Relaxed structures: Cmc21 K2Se3(110) on Fm-3m PoO2(111)

1 cell of K2Se3(110) on 4 of PoO2(111), with [1-10] along [1-21]; the film is strained by +3.6% and +1.5% in the plane and −1.6% along its normal. The learned potential PET-MAD placed the film on the substrate, for up to three pairs of terminations. DFT then relaxed up to 6 Å on each side of the interface, with the rest of the substrate held and the rest of the film rigid, and the same atoms of each slab alone.

The interface (16 K, 48 O, 24 Po and 24 Se atoms), relaxed in r2SCAN+rVV10:
112
Lattice="0 6.6613 0 -7.6918 0 0 0 0 56" pbc="T T F"
O -3.963 0.058 6.707
O -0.117 0.058 6.707
O -5.886 3.389 6.707
O -2.04 3.389 6.707
Po -5.616 1.027 7.473
Po -1.77 1.027 7.473
Po -7.539 4.357 7.473
Po -3.693 4.357 7.473
O -3.993 2.298 8.3
O -0.147 2.298 8.3
O -5.916 5.628 8.3
O -2.07 5.628 8.3
O -5.703 1.062 9.734
O -1.858 1.062 9.734
O -7.626 4.393 9.734
O -3.78 4.393 9.734
Po -3.977 2.32 10.588
Po -0.131 2.32 10.588
Po -5.9 5.651 10.588
Po -2.054 5.651 10.588
O -5.73 3.295 11.373
O -1.884 3.295 11.373
O -7.653 6.626 11.373
O -3.807 6.626 11.373
O -3.846 2.22 12.99
O 0 2.22 12.99
O -5.769 5.551 12.99
O -1.923 5.551 12.99
Po -3.846 0 13.775
Po 0 0 13.775
Po -5.769 3.331 13.775
Po -1.923 3.331 13.775
O -5.769 1.11 14.56
O -1.923 1.11 14.56
O -3.846 4.441 14.56
O 0 4.441 14.56
O -3.846 0 16.13
O 0 0 16.13
O -5.769 3.331 16.13
O -1.923 3.331 16.13
Po -5.769 1.11 16.915
Po -1.923 1.11 16.915
Po -3.846 4.441 16.915
Po 0 4.441 16.915
O -3.846 2.22 17.7
O 0 2.22 17.7
O -5.769 5.551 17.7
O -1.923 5.551 17.7
O -2.012 1.045 19.215
O -7.563 4.419 19.218
O -5.653 1.242 19.434
O -4.035 4.479 19.363
Po -5.838 5.414 20.021
Po -1.955 5.693 20.084
Po -7.553 2.148 20.195
Po -3.747 2.105 20.157
O -0.223 6.59 20.836
O -3.557 0.176 21.003
O -6.09 3.601 21.102
O -1.688 2.871 21.269
O -6.816 1.637 22.179
O -2.308 5.189 22.335
O -4.02 2.41 22.398
O -5.381 5.585 22.682
Po -5.854 3.143 23.283
Po -2.078 3.25 23.316
Po -3.623 6.384 23.418
Po -7.374 0.005 23.489
O -0.143 3.933 23.593
O -1.453 1.056 23.968
O -6.123 1.31 24.519
O -3.335 4.843 24.699
Se -6.958 5.178 25.995
K -0.233 1.961 26.391
K -2.453 5.342 27.329
Se -5.557 6.529 27.369
Se -3.172 2.088 27.876
K -5.916 3.829 29.139
Se -6.936 0.539 29.154
Se -1.699 2.87 29.607
Se -3.048 4.458 30.784
K -4.173 1.087 30.963
K -0.421 6.234 31.998
Se -6.923 2.858 32.081
Se -5.561 4.462 33.234
K -2.119 3.496 33.903
Se -3.079 0.078 33.98
Se -6.956 5.172 35.04
K -5.958 1.787 35.102
Se -1.686 0.841 35.777
Se -3.086 2.407 36.926
K -4.267 5.704 37.01
K -0.421 4.253 38.039
Se -6.923 0.878 38.122
Se -5.561 2.482 39.275
K -2.119 1.516 39.944
Se -3.079 4.759 40.022
Se -6.956 3.192 41.081
K -5.958 6.468 41.143
Se -1.686 5.522 41.818
Se -3.086 0.427 42.968
K -4.267 3.724 43.051
K -0.421 2.273 44.08
Se -6.923 5.559 44.163
Se -5.572 0.496 45.353
Se -3.09 2.803 46.014
K -2.143 6.197 46.011
Se -6.954 1.137 47.196
K -6.121 4.404 47.151
Se -1.913 3.609 47.93
K -4.095 1.428 48.953
Se -3.532 4.803 49.174

The strained slab of Cmc21 K2Se3(110) alone (16 K and 24 Se atoms), relaxed in r2SCAN+rVV10:
40
Lattice="0 6.6613 0 -7.6918 0 0 0 0 38.4" pbc="T T F"
Se -6.984 5.531 7.593
K -7.622 2.25 7.781
Se -5.404 0.145 8.804
Se -2.78 2.551 9.543
K -1.931 5.939 9.558
Se -6.604 0.901 10.718
K -5.654 4.185 10.695
Se -1.375 3.222 11.362
Se -2.768 4.787 12.538
K -3.916 1.474 12.638
K -0.096 6.641 13.669
Se -6.598 3.265 13.753
Se -5.236 4.869 14.905
K -1.794 3.903 15.574
Se -2.755 0.485 15.652
Se -6.631 5.579 16.712
K -5.633 2.194 16.773
Se -1.362 1.248 17.449
Se -2.762 2.814 18.598
K -3.942 6.111 18.682
K -0.096 4.66 19.71
Se -6.598 1.285 19.794
Se -5.236 2.889 20.947
K -1.794 1.923 21.616
Se -2.755 5.166 21.693
K -5.633 0.214 22.814
Se -6.631 3.599 22.753
Se -1.362 5.929 23.49
Se -2.762 0.834 24.639
K -3.942 4.131 24.723
K -0.096 2.68 25.752
Se -6.598 5.966 25.835
Se -5.247 0.903 27.025
Se -2.765 3.21 27.686
K -1.819 6.604 27.683
K -5.797 4.811 28.823
Se -6.629 1.544 28.868
Se -1.588 4.016 29.601
K -3.771 1.835 30.625
Se -3.207 5.21 30.846
